Relaxed crystal structures

MgInCl3 (P63/mmc), relaxed in r2SCAN+rVV10:
{"group": "P6_3/mmc", "cell": {"a": 6.871, "c": 6.08}, "sites": [["Mg", "2a", 0, 0, 0], ["In", "2c", "1/3", "2/3", 0.25], ["Cl", "6h", 0.8356, 0.6712, 0.25]]}

Tl3OCl (P63/mmc), relaxed in r2SCAN+rVV10:
{"group": "P6_3/mmc", "cell": {"a": 6.866, "c": 6.231}, "sites": [["Tl", "6h", 0.8334, 0.6668, 0.25], ["O", "2a", 0, 0, 0], ["Cl", "2c", "1/3", "2/3", 0.25]]}

Cs3OBr (P63/mmc), relaxed in r2SCAN+rVV10:
{"group": "P6_3/mmc", "cell": {"a": 7.712, "c": 6.981}, "sites": [["Cs", "6h", 0.8382, 0.6764, 0.25], ["O", "2a", 0, 0, 0], ["Br", "2c", "1/3", "2/3", 0.25]]}

RbMgBr3 (P63/mmc), relaxed in r2SCAN+rVV10:
{"group": "P6_3/mmc", "cell": {"a": 7.399, "c": 6.412}, "sites": [["Rb", "2c", "1/3", "2/3", 0.25], ["Mg", "2a", 0, 0, 0], ["Br", "6h", 0.835, 0.67, 0.25]]}

KMgBr3 (P63/mmc), relaxed in r2SCAN+rVV10:
{"group": "P6_3/mmc", "cell": {"a": 7.325, "c": 6.396}, "sites": [["K", "2c", "1/3", "2/3", 0.25], ["Mg", "2a", 0, 0, 0], ["Br", "6h", 0.8337, 0.6674, 0.25]]}

CsMgBr3 (P63/mmc), relaxed in r2SCAN+rVV10:
{"group": "P6_3/mmc", "cell": {"a": 7.551, "c": 6.447}, "sites": [["Cs", "2c", "1/3", "2/3", 0.25], ["Mg", "2a", 0, 0, 0], ["Br", "6h", 0.8379, 0.6758, 0.25]]}

Ba3SbN (P63/mmc), relaxed in r2SCAN+rVV10:
{"group": "P6_3/mmc", "cell": {"a": 7.529, "c": 6.627}, "sites": [["Ba", "6h", 0.8396, 0.6792, 0.25], ["Sb", "2c", "1/3", "2/3", 0.25], ["N", "2a", 0, 0, 0]]}

Ba3SnN (P63/mmc), relaxed in r2SCAN+rVV10:
{"group": "P6_3/mmc", "cell": {"a": 7.641, "c": 6.657}, "sites": [["Ba", "6h", 0.8417, 0.6834, 0.25], ["Sn", "2c", "1/3", "2/3", 0.25], ["N", "2a", 0, 0, 0]]}

Sr3TlN (P63/mmc), relaxed in r2SCAN+rVV10:
{"group": "P6_3/mmc", "cell": {"a": 7.398, "c": 6.434}, "sites": [["Sr", "6h", 0.8475, 0.695, 0.25], ["Tl", "2c", "1/3", "2/3", 0.25], ["N", "2a", 0, 0, 0]]}

CsMgCl3 (P63/mmc), relaxed in r2SCAN+rVV10:
{"group": "P6_3/mmc", "cell": {"a": 7.188, "c": 6.124}, "sites": [["Cs", "2c", "1/3", "2/3", 0.25], ["Mg", "2a", 0, 0, 0], ["Cl", "6h", 0.842, 0.684, 0.25]]}

RbMgI3 (P63/mmc), relaxed in r2SCAN+rVV10:
{"group": "P6_3/mmc", "cell": {"a": 8.077, "c": 6.916}, "sites": [["Rb", "2c", "1/3", "2/3", 0.25], ["Mg", "2a", 0, 0, 0], ["I", "6h", 0.8332, 0.6664, 0.25]]}

CsMgI3 (P63/mmc), relaxed in r2SCAN+rVV10:
{"group": "P6_3/mmc", "cell": {"a": 8.164, "c": 6.942}, "sites": [["Cs", "2c", "1/3", "2/3", 0.25], ["Mg", "2a", 0, 0, 0], ["I", "6h", 0.8347, 0.6694, 0.25]]}
